Relaxed structures: Fm-3m YB12(100) on Ibam Ti6Ge5(010)

3 cells of YB12(100) on 2 of Ti6Ge5(010), with [011] along [001]; the film is strained by −0.3% and −1.8% in the plane and +0.6% along its normal. The learned potential PET-MAD placed the film on the substrate, for up to three pairs of terminations. DFT then relaxed up to 6 Å on each side of the interface, with the rest of the substrate held and the rest of the film rigid, and the same atoms of each slab alone.

The interface (108 B, 40 Ge, 48 Ti and 9 Y atoms), relaxed in r2SCAN+rVV10:
205
Lattice="5.2019 0 0 0 15.8319 0 0 0 40.32" pbc="T T F"
Ge 3.905 0.007 6.838
Ge 1.305 7.912 6.838
Ge 3.905 7.923 6.838
Ge 1.305 15.828 6.838
Ti 2.598 2.16 7.456
Ge 5.2 3.044 7.506
Ge 2.603 4.876 7.509
Ti 5.198 5.759 7.454
Ti 2.598 10.076 7.456
Ge 5.2 10.96 7.506
Ge 2.603 12.792 7.509
Ti 5.198 13.675 7.454
Ti 0.001 0.971 9.069
Ti 2.604 6.945 9.069
Ti 0.001 8.886 9.069
Ti 2.604 14.861 9.069
Ti 1.301 3.961 9.633
Ti 3.902 3.955 9.636
Ti 1.301 11.877 9.633
Ti 3.902 11.871 9.636
Ge 2.599 1.6 9.993
Ge 0 6.315 9.992
Ge 2.599 9.516 9.993
Ge 0 14.231 9.992
Ge 0.003 2.409 11.361
Ge 2.602 5.505 11.362
Ge 0.003 10.325 11.361
Ge 2.602 13.421 11.362
Ti 1.3 0 11.652
Ti 3.901 0 11.652
Ti 1.3 7.916 11.652
Ti 3.901 7.916 11.652
Ti 2.601 3.061 12.489
Ti 0 4.855 12.489
Ti 2.601 10.977 12.489
Ti 0 12.771 12.489
Ge 2.601 0.768 13.736
Ge 0 7.148 13.736
Ge 2.601 8.684 13.736
Ge 0 15.064 13.736
Ti 0 1.917 13.819
Ti 2.601 5.999 13.819
Ti 0 9.833 13.819
Ti 2.601 13.915 13.819
Ge 1.3 3.958 14.877
Ge 3.901 3.958 14.877
Ge 1.3 11.874 14.877
Ge 3.901 11.874 14.877
Ti 2.601 1.917 15.935
Ti 0 5.999 15.935
Ti 2.601 9.833 15.935
Ti 0 13.915 15.935
Ge 0 0.768 16.018
Ge 2.601 7.148 16.018
Ge 0 8.684 16.018
Ge 2.601 15.064 16.018
Ti 2.588 4.826 17.176
Ti 5.193 3.043 17.296
Ti 0.045 10.97 17.323
Ti 2.605 12.799 17.326
Ti 3.903 0.006 18.127
Ti 3.917 7.933 18.064
Ti 1.295 7.967 18.082
Ti 1.296 0.003 18.166
Ge 2.605 2.391 18.42
Ge 5.176 5.521 18.387
Ge 2.683 10.31 18.426
Ge 5.17 13.452 18.474
Ge 2.598 6.185 19.452
Ge 5.144 1.626 19.801
Ge 5.165 9.511 19.801
Ge 2.663 14.284 19.909
Ti 1.257 3.94 20.047
Ti 1.296 11.824 20.032
Ti 3.886 3.96 20.13
Ti 3.9 11.888 20.331
Ti 0.011 7.029 20.662
Ti 2.631 8.496 20.665
Ti 0.093 15.021 20.823
Ti 2.531 0.992 20.931
Ti 2.497 6.025 21.9
Ge 2.41 10.444 22
Ge 2.45 3.422 22.243
Ge 5.144 5.01 22.245
Ti 5.103 2.168 22.337
Ge 0.388 12.628 22.315
Ti 5.056 9.629 22.559
Ti 2.583 14.439 22.556
B 1.617 8.08 22.813
B 1.369 0.344 23.018
B 3.389 7.653 23.14
B 3.217 0.618 23.349
B 3.712 12.754 23.415
B 1.718 1.939 23.64
B 1.739 5.214 23.624
B 3.401 2.253 23.66
B 3.449 5.843 23.709
B 1.408 11.088 23.653
B 3.198 11.19 23.753
B 2.011 12.662 23.77
B 0.791 8.412 24.388
B 0.65 15.211 24.404
B 4.211 8.398 24.483
B 4.499 13.816 24.54
B 4.129 15.479 24.543
B 4.365 3.122 24.716
B 0.833 2.862 24.803
B 0.771 4.641 24.815
B 0.638 10.129 24.751
B 4.069 10.171 24.79
B 4.226 4.916 24.887
B 1.046 13.581 24.88
B 0.026 7.517 25.845
B 5.083 0.389 25.935
B 1.575 9.063 25.904
B 3.305 9.091 25.939
B 3.439 14.619 25.949
B 5.093 2.102 26.038
B 3.372 3.874 26.025
B 0.011 5.781 25.995
Y 2.522 6.563 25.989
B 5.046 11.02 26.017
B 5.052 12.745 25.966
B 1.718 14.675 26
Y 2.549 1.343 26.063
B 1.708 3.816 26.052
Y 2.469 11.798 26.118
B 0.837 4.828 27.231
B 4.257 4.847 27.216
B 4.213 8.287 27.218
B 0.779 10.104 27.228
B 4.196 10.071 27.245
B 0.814 13.621 27.197
B 4.218 13.608 27.222
B 0.823 15.426 27.245
B 0.796 3.018 27.295
B 4.249 3.029 27.281
B 0.763 8.322 27.266
B 4.292 15.365 27.315
B 1.639 0.396 28.479
B 3.409 0.394 28.479
B 1.641 2.175 28.469
B 3.403 2.174 28.467
B 1.639 5.673 28.479
B 3.409 5.671 28.479
B 1.641 7.452 28.469
B 3.403 7.451 28.467
B 3.409 10.948 28.479
B 1.639 10.95 28.479
B 1.641 12.729 28.469
B 3.403 12.728 28.467
B 0.788 1.315 29.748
B 4.297 1.339 29.725
B 2.504 3.039 29.747
Y 5.131 3.917 29.742
B 2.481 4.757 29.723
B 0.788 6.593 29.748
B 4.297 6.616 29.725
B 2.504 8.317 29.747
Y 5.131 9.195 29.742
B 2.481 10.034 29.723
B 0.788 11.87 29.748
B 4.297 11.893 29.725
B 2.504 13.594 29.747
Y 5.131 14.472 29.742
B 2.481 15.311 29.723
B 3.439 0.362 30.895
B 3.439 5.639 30.895
B 3.439 10.917 30.895
B 1.672 0.397 31.014
B 3.402 2.143 31.031
B 1.672 5.674 31.014
B 3.402 7.42 31.031
B 1.672 10.952 31.014
B 3.402 12.697 31.031
B 1.644 2.17 31.051
B 1.644 7.447 31.051
B 1.644 12.724 31.051
B 4.296 4.76 32.07
B 4.296 10.037 32.07
B 4.296 15.315 32.07
B 4.2 3.001 32.309
B 0.838 4.852 32.288
B 4.2 8.278 32.309
B 0.838 10.129 32.288
B 4.2 13.556 32.309
B 0.838 15.406 32.288
B 0.879 2.957 32.379
B 0.879 8.234 32.379
B 0.879 13.511 32.379
B 5.028 1.878 33.261
B 1.907 4.026 33.298
B 5.028 7.155 33.261
B 1.907 9.303 33.298
B 5.028 12.432 33.261
B 1.907 14.58 33.298
Y 2.496 1.291 33.399
Y 2.496 6.568 33.399
Y 2.496 11.846 33.399
B 4.879 0.201 33.528
B 3.576 4.197 33.531
B 4.879 5.478 33.528
B 3.576 9.474 33.531
B 4.879 10.755 33.528
B 3.576 14.752 33.531

The strained slab of Fm-3m YB12(100) alone (108 B and 9 Y atoms), relaxed in r2SCAN+rVV10:
117
Lattice="5.2019 0 0 0 15.8319 0 0 0 23.04" pbc="T T F"
B 3.102 0.739 6.528
B 3.102 6.017 6.528
B 3.102 11.294 6.528
B 1.533 0.322 6.59
B 1.906 1.91 6.583
B 3.495 2.309 6.595
B 1.533 5.599 6.59
B 1.906 7.188 6.583
B 3.495 7.586 6.595
B 1.533 10.876 6.59
B 1.906 12.465 6.583
B 3.495 12.864 6.595
B 4.436 3.303 7.458
B 0.566 4.631 7.455
B 4.436 8.58 7.458
B 0.566 9.908 7.455
B 4.436 13.857 7.458
B 0.566 15.185 7.455
B 0.924 2.933 7.621
B 4.081 4.997 7.584
B 0.924 8.211 7.621
B 4.081 10.274 7.584
B 0.924 13.488 7.621
B 4.081 15.552 7.584
B 5.079 0.453 8.867
B 5.088 2.193 8.871
B 1.648 3.983 8.874
B 3.36 3.995 8.868
B 5.079 5.73 8.867
B 5.088 7.47 8.871
B 1.648 9.261 8.874
B 3.36 9.272 8.868
B 5.079 11.007 8.867
B 5.088 12.748 8.871
B 1.648 14.538 8.874
B 3.36 14.549 8.868
Y 2.493 1.335 9.083
Y 2.493 6.613 9.083
Y 2.493 11.89 9.083
B 4.192 3.058 10.137
B 0.802 4.884 10.143
B 4.192 8.335 10.137
B 0.802 10.162 10.143
B 4.192 13.613 10.137
B 0.802 15.439 10.143
B 0.759 3.099 10.182
B 4.247 4.831 10.208
B 0.759 8.377 10.182
B 4.247 10.108 10.208
B 0.759 13.654 10.182
B 4.247 15.386 10.208
B 1.616 0.44 11.41
B 3.386 0.438 11.41
B 1.618 2.219 11.399
B 3.38 2.217 11.398
B 1.616 5.717 11.41
B 3.386 5.715 11.41
B 1.618 7.496 11.399
B 3.38 7.495 11.398
B 1.616 10.994 11.41
B 3.386 10.992 11.41
B 1.618 12.773 11.399
B 3.38 12.772 11.398
B 0.765 1.359 12.678
B 4.274 1.382 12.655
B 2.481 3.083 12.678
Y 5.109 3.961 12.673
B 2.458 4.8 12.654
B 0.765 6.637 12.678
B 4.274 6.66 12.655
B 2.481 8.361 12.678
Y 5.109 9.239 12.673
B 2.458 10.078 12.654
B 0.765 11.914 12.678
B 4.274 11.937 12.655
B 2.481 13.638 12.678
Y 5.109 14.516 12.673
B 2.458 15.355 12.654
B 3.416 0.406 13.826
B 3.416 5.683 13.826
B 3.416 10.96 13.826
B 1.649 0.441 13.944
B 1.649 5.718 13.944
B 1.649 10.995 13.944
B 1.621 2.214 13.981
B 3.379 2.187 13.962
B 1.621 7.491 13.981
B 3.379 7.464 13.962
B 3.379 12.741 13.962
B 1.621 12.768 13.981
B 4.273 4.804 15
B 4.273 10.081 15
B 4.273 15.359 15
B 4.177 3.045 15.24
B 0.815 4.896 15.219
B 4.177 8.322 15.24
B 0.815 10.173 15.219
B 4.177 13.599 15.24
B 0.815 15.45 15.219
B 0.856 3.001 15.31
B 0.856 8.278 15.31
B 0.856 13.555 15.31
B 5.005 1.921 16.191
B 1.884 4.069 16.229
B 5.005 7.199 16.191
B 1.884 9.347 16.229
B 5.005 12.476 16.191
B 1.884 14.624 16.229
Y 2.473 1.335 16.33
Y 2.473 6.612 16.33
Y 2.473 11.889 16.33
B 4.856 0.245 16.458
B 3.553 4.241 16.462
B 4.856 5.522 16.458
B 3.553 9.518 16.462
B 4.856 10.799 16.458
B 3.553 14.796 16.462

The interface (108 B, 40 Ge, 48 Ti and 9 Y atoms), relaxed in r2SCAN+rVV10:
205
Lattice="5.2019 0 0 0 15.8319 0 0 0 40.32" pbc="T T F"
Ge 2.602 5.13 6.748
Ge 2.602 13.046 6.748
Ge 0.005 2.789 6.753
Ge 0.005 10.705 6.753
Ti 2.605 2.583 6.875
Ti 0 5.338 6.88
Ti 2.605 10.499 6.875
Ti 0 13.254 6.88
Ti 0 0.961 8.504
Ti 2.6 6.952 8.5
Ti 0 8.877 8.504
Ti 2.6 14.868 8.5
Ti 1.301 3.962 8.974
Ti 3.902 3.958 8.976
Ti 1.301 11.878 8.974
Ti 3.902 11.874 8.976
Ge 2.601 1.569 9.245
Ge 5.201 6.345 9.248
Ge 2.601 9.486 9.245
Ge 5.201 14.261 9.248
Ge 0.002 2.418 10.71
Ge 2.601 5.497 10.711
Ge 0.002 10.334 10.71
Ge 2.601 13.413 10.711
Ti 1.299 0.001 10.975
Ti 3.901 0 10.975
Ti 1.299 7.917 10.975
Ti 3.901 7.916 10.975
Ti 2.601 3.061 11.821
Ti 0 4.855 11.821
Ti 2.601 10.977 11.821
Ti 0 12.771 11.821
Ge 2.601 0.768 13.068
Ge 0 7.148 13.068
Ge 2.601 8.684 13.068
Ge 0 15.064 13.068
Ti 0 1.917 13.151
Ti 2.601 5.999 13.151
Ti 0 9.833 13.151
Ti 2.601 13.915 13.151
Ge 1.3 3.958 14.209
Ge 3.901 3.958 14.209
Ge 1.3 11.874 14.209
Ge 3.901 11.874 14.209
Ge 0 0.768 15.35
Ti 2.601 1.917 15.267
Ti 0 5.999 15.267
Ge 2.601 7.148 15.35
Ge 0 8.684 15.35
Ti 2.601 9.833 15.267
Ti 0 13.915 15.267
Ge 2.601 15.064 15.35
Ti 0 3.061 16.597
Ti 2.601 4.855 16.597
Ti 0 10.977 16.597
Ti 2.601 12.771 16.597
Ti 1.296 7.912 17.444
Ti 3.897 7.923 17.445
Ti 1.3 15.81 17.456
Ti 3.899 15.81 17.459
Ge 2.596 2.409 17.685
Ge 5.165 5.506 17.719
Ge 0.003 13.374 17.723
Ge 2.609 10.348 17.755
Ge 5.193 1.61 19.11
Ge 2.607 6.302 19.117
Ge -0.001 9.542 19.084
Ge 2.612 14.198 19.14
Ti 3.844 3.925 19.434
Ti 1.276 3.957 19.363
Ti 1.315 11.884 19.539
Ti 3.934 11.892 19.553
Ti 2.598 1.117 19.968
Ti 0.002 6.991 19.976
Ti 2.597 8.845 20.017
Ti 0.025 14.739 19.991
Ge 0.002 4.836 21.401
Ge 2.459 3.154 21.575
Ge 2.634 10.896 21.606
Ti 0.045 9.985 21.706
Ti 5.142 2.199 21.771
Ti 2.673 5.711 21.766
Ge 0.107 12.636 21.811
Ge 3.852 15.718 21.893
Ge 1.455 15.775 21.904
Ge 3.866 7.922 22.19
Ge 1.253 7.748 22.309
Ti 2.699 13.252 22.688
B 1.313 4.278 23.339
B 1.207 11.32 23.36
B 4.272 11.414 23.356
B 4.703 4.659 23.541
B 4.294 1.018 23.598
B 4.317 6.333 23.603
B 1.001 9.513 23.638
B 1.021 14.747 23.621
B 0.724 0.737 23.741
B 0.949 5.987 23.692
B 4.411 9.612 23.668
B 4.586 15.116 23.802
B 3.377 1.96 24.625
B 2.03 3.308 24.609
B 1.852 12.21 24.696
B 3.616 12.297 24.685
B 3.733 3.655 24.755
B 1.879 8.653 24.82
B 1.929 13.987 24.782
B 3.69 14.1 24.838
B 1.709 1.608 24.886
B 3.493 7.062 24.883
B 3.589 8.81 24.901
B 1.757 6.876 24.971
B 4.454 2.656 26.039
Y 0.118 10.502 26.045
B 2.757 0.836 26.077
B 0.964 2.693 26.06
B 2.718 4.349 26.069
Y 0.09 5.277 26.141
B 0.929 7.905 26.14
B 4.455 7.9 26.141
B 2.679 9.669 26.122
B 2.702 11.389 26.053
B 1.012 13.078 26.052
B 4.505 13.087 26.057
B 2.736 14.931 26.092
B 2.724 6.058 26.154
Y 0.135 15.766 26.161
B 1.842 1.731 27.337
B 3.635 1.7 27.312
B 1.819 3.507 27.347
B 3.623 12.239 27.349
B 3.573 3.471 27.391
B 1.824 6.983 27.363
B 3.597 6.977 27.371
B 1.827 8.77 27.386
B 3.579 8.774 27.387
B 1.86 12.266 27.381
B 1.842 14.039 27.352
B 3.619 14.021 27.352
B 1.003 0.843 28.574
B 4.443 0.844 28.575
B 1.009 4.34 28.586
B 4.441 4.343 28.586
B 1.003 6.12 28.574
B 4.443 6.122 28.575
B 1.009 9.618 28.586
B 4.441 9.62 28.586
B 1.003 11.398 28.574
B 4.443 11.399 28.575
B 1.009 14.895 28.586
B 4.441 14.897 28.586
B 1.897 0.008 29.831
Y 2.731 2.587 29.849
B 0.081 3.426 29.83
B 1.897 5.285 29.831
Y 2.731 7.864 29.849
B 0.081 8.703 29.83
B 1.897 10.563 29.831
Y 2.731 13.142 29.849
B 0.081 13.981 29.83
B 0.104 1.709 29.854
B 3.59 5.262 29.855
B 0.104 6.986 29.854
B 3.59 10.54 29.855
B 0.104 12.264 29.854
B 3.59 15.817 29.855
B 1.039 4.309 31.002
B 1.039 9.586 31.002
B 1.039 14.863 31.002
B 1.002 0.812 31.138
B 4.474 4.344 31.12
B 1.002 6.09 31.138
B 4.474 9.621 31.12
B 1.002 11.367 31.138
B 4.474 14.899 31.12
B 4.446 0.839 31.158
B 4.446 6.117 31.158
B 4.446 11.394 31.158
B 1.896 3.43 32.177
B 1.896 8.707 32.177
B 1.896 13.984 32.177
B 1.8 1.671 32.416
B 3.64 3.521 32.395
B 1.8 6.948 32.416
B 3.64 8.799 32.395
B 1.8 12.225 32.416
B 3.64 14.076 32.395
B 3.681 1.626 32.486
B 3.681 6.904 32.486
B 3.681 12.181 32.486
B 2.628 0.547 33.367
B 4.709 2.695 33.405
B 2.628 5.824 33.367
B 4.709 7.973 33.405
B 2.628 11.102 33.367
B 4.709 13.25 33.405
Y 0.096 5.238 33.506
Y 0.096 10.515 33.506
Y 0.096 15.793 33.506
B 1.176 2.867 33.638
B 2.479 4.148 33.635
B 1.176 8.144 33.638
B 2.479 9.425 33.635
B 1.176 13.421 33.638
B 2.479 14.702 33.635

The interface (108 B, 40 Ge, 48 Ti and 9 Y atoms), relaxed in r2SCAN+rVV10:
205
Lattice="5.2019 0 0 0 15.8319 0 0 0 40.32" pbc="T T F"
Ge 3.905 0.007 6.561
Ge 1.305 7.912 6.56
Ge 3.905 7.923 6.561
Ge 1.305 15.828 6.56
Ti 2.598 2.16 7.178
Ge 5.2 3.044 7.229
Ge 2.603 4.876 7.231
Ti 5.198 5.759 7.177
Ti 2.598 10.076 7.178
Ge 5.2 10.96 7.229
Ge 2.603 12.792 7.231
Ti 5.198 13.675 7.177
Ti 0.001 0.971 8.792
Ti 2.604 6.945 8.792
Ti 0.001 8.886 8.792
Ti 2.604 14.861 8.792
Ti 1.301 3.961 9.355
Ti 3.902 3.955 9.359
Ti 1.301 11.877 9.355
Ti 3.902 11.871 9.359
Ge 2.599 1.6 9.715
Ge 0 6.315 9.715
Ge 2.599 9.516 9.715
Ge 0 14.231 9.715
Ge 0.003 2.409 11.083
Ge 2.602 5.505 11.085
Ge 0.003 10.325 11.083
Ge 2.602 13.421 11.085
Ti 1.3 0 11.375
Ti 3.901 0 11.375
Ti 1.3 7.916 11.375
Ti 3.901 7.916 11.375
Ti 2.601 3.061 12.211
Ti 0 4.855 12.211
Ti 2.601 10.977 12.211
Ti 0 12.771 12.211
Ge 2.601 0.768 13.459
Ti 0 1.917 13.541
Ti 2.601 5.999 13.541
Ge 0 7.148 13.459
Ge 2.601 8.684 13.459
Ti 0 9.833 13.541
Ti 2.601 13.915 13.541
Ge 0 15.064 13.459
Ge 1.3 3.958 14.599
Ge 3.901 3.958 14.599
Ge 1.3 11.874 14.599
Ge 3.901 11.874 14.599
Ge 0 0.768 15.74
Ti 2.601 1.917 15.658
Ti 0 5.999 15.658
Ge 2.601 7.148 15.74
Ge 0 8.684 15.74
Ti 2.601 9.833 15.658
Ti 0 13.915 15.658
Ge 2.601 15.064 15.74
Ti 5.184 3.051 17.009
Ti 2.607 4.879 17.04
Ti 0.007 10.956 17.004
Ti 2.601 12.786 16.995
Ti 1.289 7.935 17.837
Ti 3.89 7.912 17.832
Ti 1.306 15.819 17.812
Ti 3.905 15.828 17.803
Ge 2.612 10.331 18.123
Ge 0.001 13.418 18.123
Ge 2.565 2.41 18.162
Ge 0.026 5.506 18.162
Ge 0.008 1.594 19.448
Ge 2.613 14.199 19.426
Ge 2.558 6.36 19.543
Ge 5.165 9.535 19.488
Ti 3.889 3.963 19.849
Ti 1.309 11.855 19.82
Ti 3.9 11.88 19.877
Ti 1.285 3.96 20.044
Ti 2.595 0.817 20.418
Ti 5.176 7.064 20.422
Ti 2.527 8.913 20.425
Ti 0.028 14.915 20.404
Ti 5.064 10.246 21.944
Ge 0.048 12.836 21.93
Ti 2.771 13.74 21.907
Ti 0.07 1.894 21.955
Ge 2.77 2.849 21.996
Ge 4.979 5.06 22.013
Ti 2.509 5.934 22.092
Ge 2.583 10.998 22.075
B 3.942 4.701 23.926
B 3.691 8.177 23.879
B 3.736 9.979 23.872
B 0.497 12.019 23.88
B 2.235 12.245 23.892
B 3.958 2.937 23.95
B 2.312 6.863 24.009
B 3.593 13.572 24.006
Y 0.946 14.726 24.016
B 3.612 15.353 23.971
B 1.797 1.444 24.136
B 0.082 1.513 24.071
B 0.621 6.629 24.127
Y 1.29 9.148 24.125
Y 1.24 3.953 24.211
B 4.738 10.991 25.019
B 2.702 0.38 25.128
B 3.027 5.664 25.138
B 2.919 10.913 25.121
B 4.507 0.415 25.237
B 4.824 5.664 25.185
B 4.789 7.522 25.157
B 4.777 12.841 25.155
B 2.833 2.22 25.262
B 4.574 2.213 25.412
B 3.04 7.48 25.357
B 3.042 12.656 25.364
B 2.143 4.863 26.439
B 0.381 8.397 26.431
B 2.071 10.111 26.407
B 0.308 10.175 26.378
B 0.39 13.687 26.415
B 1.958 15.318 26.398
B 2.053 3.089 26.509
B 0.367 4.843 26.478
B 2.159 8.332 26.541
B 2.146 13.556 26.521
B 0.208 15.439 26.473
B 0.273 3.062 26.567
B 1.2 0.447 27.731
Y 3.79 1.332 27.742
B 2.961 4.011 27.75
B 1.233 5.744 27.735
Y 3.826 6.607 27.729
B 1.193 7.466 27.742
B 2.975 9.303 27.747
B 4.678 9.296 27.707
B 1.18 11.008 27.709
Y 3.811 11.881 27.732
B 1.176 12.733 27.743
B 4.641 14.525 27.745
B 2.943 14.555 27.736
B 1.216 2.166 27.766
B 4.646 4.012 27.772
B 0.32 3.083 29.011
B 2.087 3.084 29.013
B 0.324 4.863 29.022
B 2.087 4.864 29.023
B 0.32 8.36 29.011
B 2.087 8.362 29.013
B 0.324 10.14 29.022
B 2.087 10.141 29.023
B 0.32 13.637 29.011
B 2.087 13.639 29.013
B 0.324 15.418 29.022
B 2.087 15.418 29.023
B 4.666 0.47 30.23
B 2.952 2.198 30.213
B 4.666 5.747 30.23
B 2.952 7.475 30.213
B 4.666 11.024 30.23
B 2.952 12.752 30.213
B 2.904 0.427 30.259
B 4.706 2.246 30.255
B 2.904 5.705 30.259
B 4.706 7.524 30.255
B 2.904 10.982 30.259
B 4.706 12.801 30.255
Y 1.206 3.971 31.348
Y 1.206 9.248 31.348
Y 1.206 14.525 31.348
B 2.064 1.339 31.529
B 0.353 1.355 31.528
B 3.8 3.101 31.529
B 3.791 4.839 31.528
B 0.353 6.632 31.528
B 2.064 6.616 31.529
B 3.8 8.379 31.529
B 3.791 10.117 31.528
B 0.353 11.909 31.528
B 2.064 11.893 31.529
B 3.8 13.656 31.529
B 3.791 15.394 31.528
B 4.832 0.303 32.76
B 2.784 2.368 32.79
B 4.832 5.58 32.76
B 2.784 7.645 32.79
B 4.832 10.857 32.76
B 2.784 12.922 32.79
B 3.15 0.677 32.956
B 4.466 1.994 32.957
B 3.15 5.955 32.956
B 4.466 7.272 32.957
B 3.15 11.232 32.956
B 4.466 12.549 32.957
B 0.22 2.963 33.84
B 1.804 3.39 33.814
B 0.605 4.563 33.792
B 2.2 4.984 33.838
B 0.22 8.241 33.84
B 1.804 8.668 33.814
B 0.605 9.84 33.792
B 2.2 10.261 33.838
B 0.22 13.518 33.84
B 1.804 13.945 33.814
B 0.605 15.117 33.792
B 2.2 15.539 33.838

The strained slab of Fm-3m YB12(100) alone (108 B and 9 Y atoms), relaxed in r2SCAN+rVV10:
117
Lattice="5.2019 0 0 0 15.8319 0 0 0 23.04" pbc="T T F"
B 0.075 1.613 6.537
B 2.266 6.882 6.54
B 2.213 12.148 6.548
B 3.984 2.912 6.558
B 3.571 8.188 6.555
B 3.519 13.453 6.556
Y 1.225 3.973 6.702
Y 1.186 9.25 6.701
Y 1.085 14.527 6.691
B 1.731 1.411 6.833
B 3.852 4.589 6.846
B 0.603 6.695 6.821
B 3.711 9.873 6.834
B 0.546 11.967 6.826
B 3.663 15.128 6.849
B 2.712 0.37 7.739
B 4.59 0.41 7.749
B 4.802 5.667 7.745
B 4.729 10.924 7.723
B 2.842 2.252 7.81
B 2.926 5.682 7.75
B 4.716 7.547 7.799
B 2.848 10.97 7.778
B 4.669 12.824 7.801
B 4.603 2.192 7.993
B 2.959 7.463 7.995
B 2.921 12.73 8.005
B 1.966 15.37 9.048
B 2.031 3.103 9.087
B 0.343 4.835 9.06
B 2.095 4.88 9.063
B 0.323 8.386 9.077
B 2.041 10.119 9.066
B 0.287 10.151 9.059
B 0.298 13.669 9.079
B 0.215 15.443 9.066
B 0.258 3.053 9.174
B 2.094 8.33 9.173
B 2.069 13.6 9.176
B 4.631 9.287 10.35
B 1.166 0.464 10.35
Y 3.758 1.345 10.391
B 1.202 2.185 10.373
B 2.923 4.011 10.355
B 4.618 4.031 10.365
B 1.167 5.745 10.351
Y 3.773 6.622 10.392
B 1.137 7.467 10.371
B 2.935 9.304 10.373
B 1.145 11.021 10.352
Y 3.76 11.898 10.389
B 1.124 12.741 10.375
B 2.905 14.586 10.365
B 4.6 14.569 10.356
B 0.279 3.094 11.636
B 2.047 3.096 11.638
B 0.283 4.874 11.647
B 2.047 4.875 11.648
B 0.279 8.371 11.636
B 2.047 8.373 11.638
B 0.283 10.152 11.647
B 2.047 10.152 11.648
B 0.279 13.649 11.636
B 2.047 13.65 11.638
B 0.283 15.429 11.647
B 2.047 15.43 11.648
B 2.911 2.209 12.839
B 2.911 7.486 12.839
B 2.911 12.764 12.839
B 2.863 0.439 12.885
B 4.625 0.481 12.855
B 4.666 2.258 12.88
B 2.863 5.716 12.885
B 4.625 5.759 12.855
B 4.666 7.535 12.88
B 2.863 10.993 12.885
B 4.625 11.036 12.855
B 4.666 12.812 12.88
Y 1.165 3.982 13.973
Y 1.165 9.259 13.973
Y 1.165 14.537 13.973
B 2.023 1.35 14.154
B 0.313 1.366 14.153
B 3.76 3.113 14.154
B 3.75 4.851 14.154
B 0.313 6.644 14.153
B 2.023 6.627 14.154
B 3.76 8.39 14.154
B 3.75 10.128 14.154
B 0.313 11.921 14.153
B 2.023 11.905 14.154
B 3.76 13.667 14.154
B 3.75 15.405 14.154
B 4.791 0.314 15.385
B 2.743 2.379 15.415
B 4.791 5.591 15.385
B 2.743 7.656 15.415
B 4.791 10.869 15.385
B 2.743 12.934 15.415
B 3.109 0.689 15.581
B 4.425 2.006 15.582
B 3.109 5.966 15.581
B 4.425 7.283 15.582
B 3.109 11.244 15.581
B 4.425 12.56 15.582
B 1.764 3.402 16.439
B 0.564 4.574 16.417
B 1.764 8.679 16.439
B 0.564 9.851 16.417
B 1.764 13.956 16.439
B 0.564 15.129 16.417
B 0.18 2.975 16.465
B 2.159 4.995 16.463
B 0.18 8.252 16.465
B 2.159 10.273 16.463
B 0.18 13.529 16.465
B 2.159 15.55 16.463
